Relaxed surfaces of Pt5Sn2 (P4/mmm)

Miller indices refer to the conventional cell with roughly a = 4.1 Å, c = 7.6 Å. A slab's termination, or an adsorbate's site, needn't be the most stable one. Unless it was free, the lattice is the bulk crystal's, which may come from another functional.

A (001) slab (10 Pt and 4 Sn atoms), relaxed in RPBE:
14
Lattice="5.7797 0 0 0 5.7797 0 0 0 21.9834" pbc="T T F"
Sn 0 0 7.369
Pt 1.522 1.522 9.006
Pt 4.258 1.522 9.006
Pt 1.522 4.258 9.006
Pt 4.258 4.258 9.006
Pt 0 0 10.866
Sn 2.89 0 10.992
Sn 0 2.89 10.992
Pt 2.89 2.89 11.117
Pt 1.368 1.368 12.977
Pt 4.412 1.368 12.977
Pt 1.368 4.412 12.977
Pt 4.412 4.412 12.977
Sn 2.89 2.89 14.614

A (001) slab with H added as an adsorbate (1 H, 10 Pt and 4 Sn atoms), relaxed in RPBE with the first 9 atoms held:
15
Lattice="5.7797 0 0 0 5.7797 0 0 0 21.9834" pbc="T T F"
Sn 0 0 6.119
Pt 1.522 1.522 7.756
Pt 4.258 1.522 7.756
Pt 1.522 4.258 7.756
Pt 4.258 4.258 7.756
Pt 0 0 9.616
Sn 2.89 0 9.742
Sn 0 2.89 9.742
Pt 2.89 2.89 9.867
Pt 1.362 1.382 11.724
Pt 1.362 4.398 11.724
Pt 4.375 1.415 11.792
Pt 4.375 4.364 11.792
H 4.764 0 12.75
Sn 2.803 2.89 13.45

A (001) slab with H added as an adsorbate (1 H, 10 Pt and 4 Sn atoms), relaxed in RPBE with the first 9 atoms held:
15
Lattice="5.7797 0 0 0 5.7797 0 0 0 21.9834" pbc="T T F"
Sn 0 0 6.119
Pt 1.522 1.522 7.756
Pt 4.258 1.522 7.756
Pt 1.522 4.258 7.756
Pt 4.258 4.258 7.756
Pt 0 0 9.616
Sn 2.89 0 9.742
Sn 0 2.89 9.742
Pt 2.89 2.89 9.867
Pt 1.386 1.386 11.738
Pt 4.4 1.382 11.763
Pt 1.382 4.4 11.763
Pt 4.381 4.381 11.775
H 5.555 5.555 12.39
Sn 2.868 2.868 13.443

A (001) slab with H added as an adsorbate (1 H, 10 Pt and 4 Sn atoms), relaxed in RPBE with the first 9 atoms held:
15
Lattice="5.7797 0 0 0 5.7797 0 0 0 21.9834" pbc="T T F"
Sn 0 0 6.119
Pt 1.522 1.522 7.756
Pt 4.258 1.522 7.756
Pt 1.522 4.258 7.756
Pt 4.258 4.258 7.756
Pt 0 0 9.616
Sn 2.89 0 9.742
Sn 0 2.89 9.742
Pt 2.89 2.89 9.867
Pt 1.384 1.384 11.761
Pt 4.395 1.384 11.761
Pt 1.384 4.395 11.761
Pt 4.395 4.395 11.761
H 0 0 12.288
Sn 2.89 2.89 13.438

A (001) slab with H added as an adsorbate (1 H, 10 Pt and 4 Sn atoms), relaxed in RPBE with the first 9 atoms held:
15
Lattice="5.7797 0 0 0 5.7797 0 0 0 21.9834" pbc="T T F"
Sn 0 0 6.119
Pt 1.522 1.522 7.756
Pt 4.258 1.522 7.756
Pt 1.522 4.258 7.756
Pt 4.258 4.258 7.756
Pt 0 0 9.616
Sn 2.89 0 9.742
Sn 0 2.89 9.742
Pt 2.89 2.89 9.867
Pt 1.367 1.367 11.743
Pt 4.414 1.367 11.743
Pt 1.367 4.414 11.743
Pt 4.414 4.414 11.743
Sn 2.891 2.891 13.32
H 2.888 2.888 15.056
